Relaxed surfaces of LaNi2SbP (P4/nmm)

Miller indices refer to the conventional cell with roughly a = 4.3 Å, c = 9.8 Å. A slab's termination, or an adsorbate's site, needn't be the most stable one. Unless it was free, the lattice is the bulk crystal's, which may come from another functional.

A (112) slab (8 La, 16 Ni, 8 P and 8 Sb atoms), relaxed in r2SCAN:
40
Lattice="6.094 0 0 0 11.4253 0 0 0 25.0179" pbc="T T F"
Sb 0 10.213 7.892
Ni 0 3.725 8.447
P 1.61 2.356 8.693
P 4.484 2.356 8.693
La 3.047 5.045 8.659
La 3.047 11.226 8.716
Ni 1.228 8.297 8.914
Ni 4.866 8.297 8.914
Sb 0 6.132 9.02
Ni 0 0.946 9.541
Ni 3.047 2.403 10.461
Sb 3.047 8.474 10.542
Ni 1.476 6.565 11.039
Ni 4.618 6.565 11.039
P 1.537 0.864 11.237
P 4.557 0.864 11.237
La 0 3.574 11.266
La 0 9.599 11.288
Sb 3.047 4.7 11.879
Ni 3.047 10.711 12.006
Ni 0 0.763 13.012
Sb 0 6.774 13.139
La 3.047 1.876 13.729
La 3.047 7.9 13.752
P 1.51 10.611 13.781
P 4.584 10.611 13.781
Ni 1.571 4.91 13.979
Ni 4.523 4.91 13.979
Sb 0 3 14.476
Ni 0 9.071 14.557
Ni 3.047 10.528 15.477
Sb 3.047 5.343 15.998
Ni 1.819 3.177 16.104
Ni 4.275 3.177 16.104
La 0 0.248 16.302
P 1.437 9.118 16.325
P 4.657 9.118 16.325
La 0 6.429 16.359
Ni 3.047 7.749 16.571
Sb 3.047 1.262 17.126

A (103) slab (8 La, 16 Ni, 8 P and 8 Sb atoms), relaxed in r2SCAN:
40
Lattice="4.3091 0 0 0 16.1405 0 0 0 24.6705" pbc="T T F"
Sb 1.077 10.898 7.613
P 3.232 5.615 7.993
La 3.232 8.517 8.303
Ni 1.077 13.209 8.465
Ni 3.232 3.449 8.624
Sb 3.232 14.443 8.65
Ni 1.077 5.909 8.731
La 1.077 0.737 8.782
Ni 3.232 11.743 8.878
P 1.077 3.714 9.168
Ni 1.077 10.386 10.049
P 3.232 2.077 10.47
Sb 1.077 7.741 10.563
Ni 3.232 15.953 10.984
La 3.232 5.161 11.084
La 1.077 13.414 11.14
Ni 1.077 2.591 11.181
Sb 3.232 10.793 11.306
P 1.077 0.32 11.737
Ni 3.232 8.235 11.774
Ni 1.077 6.79 12.897
P 3.232 14.705 12.933
Sb 1.077 4.231 13.364
La 3.232 1.611 13.531
Ni 3.232 12.434 13.489
La 1.077 9.863 13.587
Ni 1.077 15.213 13.687
Sb 3.232 7.284 14.107
P 1.077 12.948 14.2
Ni 3.232 4.639 14.622
P 3.232 11.31 15.503
Ni 1.077 3.282 15.792
Ni 3.232 9.116 15.939
La 3.232 14.288 15.889
Sb 1.077 0.582 16.021
Ni 1.077 11.576 16.047
Ni 3.232 1.816 16.205
La 1.077 6.508 16.367
P 1.077 9.41 16.678
Sb 3.232 4.127 17.058

A (201) slab (10 La, 20 Ni, 10 P and 10 Sb atoms), relaxed in r2SCAN with the first 22 atoms held:
50
Lattice="4.3091 0 0 0 19.8034 0 0 0 27.1226" pbc="T T F"
Ni 1.077 8.73 11.458
Ni 3.232 18.631 11.458
Sb 3.232 10.011 11.744
La 1.077 1.373 12.026
Ni 3.232 12.594 12.32
P 3.232 3.544 12.51
P 1.077 13.446 12.51
Ni 1.077 4.397 12.7
La 3.232 15.617 12.994
Sb 1.077 6.98 13.276
Ni 3.232 8.261 13.561
Ni 1.077 18.163 13.561
Sb 3.232 19.444 13.847
La 1.077 10.806 14.129
Ni 3.232 2.223 14.423
P 1.077 3.076 14.613
P 3.232 12.977 14.613
Ni 1.077 13.83 14.803
La 3.232 5.247 15.097
Sb 1.077 16.413 15.379
Ni 1.077 7.792 15.664
Ni 3.232 17.694 15.664
La 1.077 2.523 8.027
P 3.232 4.548 8.254
Ni 1.077 5.34 8.719
Sb 1.077 7.959 8.896
Sb 3.232 0.59 9.437
Ni 3.232 8.942 9.588
La 1.077 11.76 10.015
Ni 1.077 19.373 9.999
Ni 3.232 3.209 10.239
P 3.232 13.865 10.317
P 1.077 4.022 10.491
Ni 1.077 14.674 10.732
La 3.232 6.235 10.865
Sb 1.077 17.221 11.128
Sb 3.232 9.202 15.995
La 1.077 0.385 16.258
Ni 3.232 11.749 16.39
P 3.232 2.598 16.632
P 1.077 12.559 16.805
Ni 1.077 3.411 16.883
Ni 3.232 7.051 17.124
La 3.232 14.663 17.107
Ni 1.077 17.482 17.534
Sb 1.077 6.03 17.685
Sb 3.232 18.464 18.227
Ni 3.232 1.28 18.403
P 1.077 2.072 18.869
La 3.232 4.097 19.095

A (111) slab (8 La, 16 Ni, 8 P and 8 Sb atoms), relaxed in r2SCAN:
40
Lattice="6.094 0 0 3.047 10.1334 0 0 0 27.2639" pbc="T T F"
Sb 3.082 10.022 8.079
P 4.562 3.511 8.286
La 3.053 1.05 8.64
Ni 6.055 2.209 9.196
Ni 7.885 8.489 9.545
Ni 4.291 8.446 9.572
Ni 3.047 4.033 9.783
La 6.068 5.387 9.929
Sb 3.016 6.467 10.288
P 1.505 2.767 10.637
P 4.573 2.76 10.736
Sb 6.087 9.063 11.114
La 6.095 0.179 11.571
Ni 3.025 1.505 11.86
Ni 4.496 7.363 12.128
Ni 7.69 7.397 12.135
Ni 6.118 3.166 12.371
La 3.046 4.44 12.903
Sb 6.103 5.71 13.185
P 1.531 1.861 13.633
P 4.563 1.859 13.631
Sb 3.038 8.144 14.079
La 6.095 9.414 14.361
Ni 6.069 0.554 14.893
Ni 4.645 6.49 15.136
Ni 7.545 6.457 15.129
Ni 3.069 2.215 15.403
La 6.093 3.541 15.692
Sb 3.054 4.791 16.15
P 1.521 0.96 16.528
P 4.589 0.953 16.627
Sb 6.125 7.386 16.976
La 3.073 8.467 17.334
Ni 6.094 9.821 17.481
Ni 4.85 5.407 17.692
Ni 7.35 5.365 17.719
Ni 6.133 1.511 18.068
La 3.041 2.67 18.624
P 1.532 0.209 18.978
Sb 6.059 3.831 19.185
